Computed properties of CaRu2C2 (I4/mmm)

The starting structure is a guess, made by putting other elements into a structure that a learned potential had relaxed, and scaling its cell.

Structure relaxed by r2SCAN in our DFT code. Also run on that structure: the hybrid HSE06 (our DFT code) and the hybrid HISS+SOC (our DFT code). Relaxed separately: PBEsol (our DFT code).

Computing times, on virtual CPUs of a shared AMD EPYC server
Method | k-points | One run
r2SCAN (our DFT code) | 10×10×10 | 34 s on 1 CPU
r2SCAN (VASP) | 10×10×10 | not given
PBEsol (our DFT code) | 10×10×10 | 23 s on 1 CPU
TM (VASP) | 10×10×10 | not given
r2SCAN+SOC (our DFT code) | 10×10×10 | 56 s on 1 CPU
HSE06 (our DFT code) | 10×10×10 | 32 s on 6 CPUs
HISS+SOC (our DFT code) | 10×10×10 | 96 s on 16 CPUs
PBEsol+DMFT (w2dynamics) | 10×10×10 | not given
One run is the wall time to compute the 5-atom cell from scratch, at fixed geometry with those k-points, plus any analysis of its bands, orbitals and charges, which differs between methods. DMFT's k-points and times are for primitive cells, which can have fewer atoms, and one run covers its bands and all the iterations of its loop.

The formation energy's elemental references include diamond-cubic C. HSE06 tends to make a metal's bands too wide and its moments too large, so a GGA is often nearer to measurement. HISS+SOC tends to make a metal's bands too wide and its moments too large, so a GGA is often nearer to measurement. HISS is a doubly range-separated hybrid on PBE, with exact exchange only at middle range. The density of states is a broadened average over interpolated bands, and can be 20% or more from the value at the Fermi level itself.

The crystal is tetragonal (I4/mmm). Its primitive cell in extended XYZ format, in Å:
5
Lattice="0 3.7895 0 -3.7895 0 0 1.8947 -1.8947 4.9606" pbc="T T T"
C 0 0 3.263
C -1.895 1.895 1.697
Ca 0 0 0
Ru 0 1.895 2.48
Ru -1.895 0 2.48

Property | Method and value
Formation energy (eV/atom) | r2SCAN gives 0.032, PBEsol gives 0.092
Volume per atom (Å³) | r2SCAN gives 14.25, PBEsol gives 13.91
Bulk modulus (GPa) | PBEsol gives 119
Density of states at E_F (states/eV per atom) | r2SCAN gives 0.35, HSE06 gives 0.23, PBEsol gives 0.36, HISS+SOC gives 0.21
Shear modulus (GPa) | PBEsol gives 60

It has no band gap in r2SCAN. It has none in HSE06 or HISS+SOC either. Dynamical mean-field theory (PBEsol+DMFT in w2dynamics; U = 4.7 eV and J = 0.62 eV on Ru d) describes the paramagnet at 600 K. Such results depend on U and J. The paramagnet is a Fermi liquid. It has a mass enhancement of 1.1 and no large unscreened d moment.

At 0 K, PBEsol finds no imaginary vibration at the zone centre. In r2SCAN it is unstable against its elements.